Relaxed surfaces of Mg2Ni2Ga (C2/c)

Miller indices refer to the conventional cell with roughly a = 8.9 Å, b = 5.1 Å, c = 7.1 Å, beta = 104.0°. A slab's termination, or an adsorbate's site, needn't be the most stable one. Unless it was free, the lattice is the bulk crystal's, which may come from another functional.

A (11-1) slab (6 Ga, 12 Mg and 12 Ni atoms), relaxed in r2SCAN:
30
Lattice="5.08 0 0 1.1095 7.6534 0 0 0 25.1705" pbc="T T F"
Ga 3.047 4.994 7.235
Mg 3.034 1.941 7.463
Ni 3.093 7.182 7.906
Mg 5.589 6.202 8.069
Ni 1.686 3.814 8.723
Ni 4.451 3.794 8.659
Mg 0.576 1.386 9.215
Ni 3.188 0.458 9.591
Mg 3.118 5.698 10.136
Ga 3.077 2.741 10.266
Ga 5.683 6.961 11.052
Mg 5.638 3.959 11.165
Ni 4.499 1.578 11.689
Mg 1.983 0.592 12.042
Ni 1.957 5.839 12.555
Ni 4.312 5.858 12.615
Mg 3.177 3.452 13.128
Ni 0.661 2.466 13.482
Mg 4.602 0.084 14.006
Ga 5.666 4.736 14.119
Ga 2.083 1.302 14.904
Mg 3.151 5.999 15.034
Ni 1.973 3.586 15.58
Mg 4.584 2.657 15.956
Ni 3.474 0.23 16.448
Ni 0.709 0.249 16.512
Mg 5.76 5.495 17.101
Ni 3.177 4.515 17.265
Mg 2.127 2.103 17.707
Ga 3.222 6.703 17.935

A (101) slab (10 Ga, 20 Mg and 20 Ni atoms), relaxed in r2SCAN:
50
Lattice="5.0399 0 0 0 12.516 0 0 0 25.0014" pbc="T T F"
Ni 0.725 2.366 7.368
Ni 1.795 8.624 7.368
Ga 0.69 0.093 7.575
Mg 4.407 4.622 7.579
Ga 1.83 6.351 7.575
Mg 3.152 10.88 7.579
Mg 3.203 1.742 7.962
Mg 4.357 8 7.962
Ni 1.863 4.149 8.242
Ni 0.657 10.407 8.242
Ni 3.28 6.095 9.468
Ni 4.28 12.353 9.468
Mg 0.65 2.185 9.892
Mg 1.87 8.443 9.892
Ga 3.227 3.852 10.138
Ga 4.332 10.11 10.138
Mg 0.724 5.47 10.348
Mg 1.796 11.728 10.348
Ni 3.185 1.573 10.644
Ni 4.375 7.831 10.644
Ni 1.8 3.53 11.962
Ni 0.72 9.788 11.962
Mg 3.233 5.914 12.229
Mg 4.327 12.172 12.229
Ga 1.757 1.276 12.501
Ga 0.763 7.534 12.501
Mg 4.327 2.896 12.772
Mg 3.233 9.154 12.772
Ni 0.72 5.28 13.039
Ni 1.8 11.538 13.039
Ni 3.185 0.979 14.358
Ni 4.375 7.237 14.358
Mg 1.796 3.34 14.653
Mg 0.724 9.598 14.653
Ga 4.332 4.958 14.863
Ga 3.227 11.216 14.863
Mg 0.65 0.367 15.109
Mg 1.87 6.625 15.109
Ni 4.28 2.715 15.533
Ni 3.28 8.973 15.533
Ni 0.657 4.66 16.76
Ni 1.863 10.918 16.76
Mg 3.203 0.81 17.039
Mg 4.357 7.068 17.039
Ga 0.69 2.459 17.426
Mg 3.152 4.188 17.422
Ga 1.83 8.717 17.426
Mg 4.407 10.446 17.422
Ni 0.725 0.186 17.633
Ni 1.795 6.444 17.633

A (111) slab (6 Ga, 12 Mg and 12 Ni atoms), relaxed in r2SCAN:
30
Lattice="5.08 0 0 1.0294 8.5604 0 0 0 24.3043" pbc="T T F"
Mg 4.423 0.172 7.417
Mg 3.023 6.499 7.689
Ni 1.836 0.545 8.02
Ga 0.675 2.53 8.073
Ni 4.274 4.24 8.676
Ni 1.953 4.336 8.695
Ga 5.612 6.125 9.004
Ni 4.21 7.929 9.478
Mg 3.1 2.135 9.801
Mg 0.6 0.13 10.261
Mg 3.028 5.746 10.664
Mg 0.559 3.777 10.937
Ni 5.531 6.505 11.363
Ga 4.123 8.308 11.798
Ni 4.463 1.642 12.136
Ni 1.727 1.585 12.169
Ga 3.095 3.48 12.506
Ni 1.688 5.282 12.941
Mg 1.58 8.01 13.367
Mg 4.191 6.042 13.64
Mg 0.509 3.097 14.043
Mg 3.089 1.093 14.503
Ni 3.009 3.859 14.827
Ga 1.607 5.662 15.3
Ni 2.945 7.548 15.628
Ni 5.266 7.451 15.61
Ga 0.435 0.697 16.231
Ni 4.353 2.682 16.284
Mg 4.196 5.289 16.615
Mg 1.766 3.055 16.887

A (110) slab (6 Ga, 12 Mg and 12 Ni atoms), relaxed in r2SCAN:
30
Lattice="5.08 0 0 -1.4706 6.8394 0 0 0 27.217" pbc="T T F"
Mg 3.074 5.026 7.363
Ni 0.558 0.325 8.212
Mg 3.116 1.39 8.355
Ga 0.537 5.424 8.52
Ni 1.88 3.671 9.218
Ni 4.251 3.637 9.256
Ga 0.524 1.89 9.893
Mg 3.017 5.92 10.23
Ni 1.933 0.101 10.422
Mg 3.069 2.409 11.362
Mg 0.544 4.424 11.484
Ni 1.696 6.702 12.406
Mg 0.602 0.866 12.683
Ga 3.097 4.943 12.995
Ni 1.726 3.14 13.636
Ni -0.617 3.162 13.581
Ga 3.093 1.359 14.222
Mg 0.507 5.436 14.534
Ni 3.023 6.439 14.811
Mg 0.566 1.878 15.733
Mg 3.121 3.893 15.855
Ni -0.824 6.201 16.795
Mg 3.173 0.381 16.987
Ga 0.586 4.412 17.324
Ni 4.31 2.631 17.998
Ni 1.938 2.664 17.961
Ga 0.573 0.878 18.697
Mg 3.074 4.912 18.862
Ni 0.552 5.977 19.005
Mg 3.115 1.276 19.854

A (010) slab (10 Ga, 20 Mg and 20 Ni atoms), relaxed in r2SCAN:
50
Lattice="6.9957 0 0 2.1357 8.5596 0 0 0 25.5425" pbc="T T F"
Ga 2.817 4.28 7.118
Mg 2.677 1.278 7.268
Ni 0.835 3.157 7.331
Ni 4.798 5.403 7.331
Mg 2.957 7.281 7.268
Ga 5.247 0 8.108
Ni 7.262 1.121 8.276
Mg 5.296 2.991 8.278
Mg 7.333 5.569 8.278
Ni 5.367 7.439 8.276
Ni 3.801 1.138 9.652
Mg 1.791 2.994 9.703
Mg 3.843 5.565 9.703
Ni 8.828 7.421 9.652
Ga 1.749 0 9.758
Mg 6.269 1.295 10.81
Ni 4.288 3.14 10.796
Ga 6.315 4.28 10.784
Ni 8.342 5.419 10.796
Mg 6.36 7.265 10.81
Mg 2.782 1.297 12.193
Ni 0.792 3.144 12.225
Ni 4.841 5.415 12.225
Mg 2.852 7.262 12.193
Ga 2.817 4.28 12.262
Ga 5.247 0 13.281
Ni 7.271 1.135 13.318
Mg 5.282 2.982 13.35
Mg 7.348 5.577 13.35
Ni 5.358 7.424 13.318
Ni 3.776 1.139 14.746
Mg 1.795 2.985 14.732
Mg 3.839 5.575 14.732
Ni 1.858 7.42 14.746
Ga 1.749 0 14.759
Mg 6.273 1.285 15.84
Ga 6.315 4.28 15.785
Mg 6.357 7.274 15.84
Ni 4.262 3.141 15.89
Ni 1.372 5.418 15.89
Mg 2.767 1.289 17.265
Ni 0.802 3.159 17.267
Ni 4.832 5.401 17.267
Mg 2.866 7.271 17.265
Ga 2.817 4.28 17.434
Ni 7.228 1.123 18.212
Ni 5.401 7.437 18.212
Mg 5.387 3.001 18.274
Mg 7.242 5.558 18.274
Ga 5.247 0 18.425

A (221) slab (12 Ga, 24 Mg and 24 Ni atoms), relaxed in r2SCAN:
60
Lattice="5.08 0 0 -0.4411 14.8649 0 0 0 25.2189" pbc="T T F"
Mg 3.999 14.692 7.33
Ga 0.652 2.318 7.443
Mg 4.128 10.469 7.419
Ga 0.639 6.023 7.5
Ni 2.016 4.174 7.653
Ni 4.33 4.152 7.68
Ni 4.259 7.847 7.657
Ni 1.843 0.396 7.843
Mg 1.634 8.783 8.082
Mg 1.547 12.639 8.083
Mg 3.129 2.344 9.209
Mg 3.048 6.036 9.176
Ga 4.122 12.623 9.493
Ni 0.415 10.748 9.567
Ni 2.744 10.695 9.587
Ni 2.733 14.479 9.551
Ni 0.458 6.942 9.699
Ga 4.113 8.806 9.77
Mg 0.594 4.187 9.931
Mg 0.605 0.511 10.112
Mg 1.537 12.622 11.18
Mg 1.585 8.863 11.251
Ga 3.119 4.281 11.542
Ni 1.698 6.123 11.496
Ni 1.748 2.366 11.635
Ni 4.481 2.41 11.596
Ga 3.11 0.492 11.732
Ni 4.057 13.491 11.694
Mg 4.144 10.773 11.954
Mg 4.2 7.001 12.076
Mg 0.519 4.298 13.143
Mg 0.575 0.526 13.265
Ga 1.609 10.807 13.487
Ni 0.22 12.673 13.525
Ni 0.238 8.889 13.623
Ni 2.971 8.933 13.584
Ni 3.021 5.176 13.723
Ga 1.6 7.018 13.676
Mg 3.134 2.436 13.968
Mg 2.741 13.542 14.038
Mg 4.114 10.788 15.107
Mg 4.125 7.112 15.288
Ga 0.606 2.493 15.449
Ni 4.261 4.357 15.52
Ni 1.975 0.604 15.632
Ni 4.304 0.551 15.652
Ni 1.545 11.685 15.668
Ga 0.156 13.541 15.726
Mg 1.671 5.263 16.043
Mg 1.59 8.955 16.009
Mg 3.085 2.516 17.137
Mg 2.731 13.525 17.136
Ni 2.876 10.903 17.376
Ni 0.389 7.147 17.539
Ni 0.46 3.452 17.562
Ni 2.703 7.125 17.566
Ga 4.08 5.276 17.718
Mg 0.591 0.83 17.8
Ga 4.067 8.981 17.776
Mg 0.279 11.472 17.889
